Relaxed structures: Mn7InN2

In Mn7InN2, every Mn atom was replaced by V, Fe or Zn. Each began in the structure of Mn7InN2, and the atoms and the lattice relaxed within its symmetry.

Zn7InN2 (P4/mmm), held on the lattice of Mn7InN2, relaxed in PBEsol (GPAW):
{"group": "P4/mmm", "cell": {"a": 3.742, "c": 7.675}, "sites": [["In", "1d", 0.5, 0.5, 0.5], ["N", "2g", 0, 0, 0.2681], ["Zn", "1a", 0, 0, 0], ["Zn", "1b", 0, 0, 0.5], ["Zn", "1c", 0.5, 0.5, 0], ["Zn", "4i", 0, 0.5, 0.2084]]}
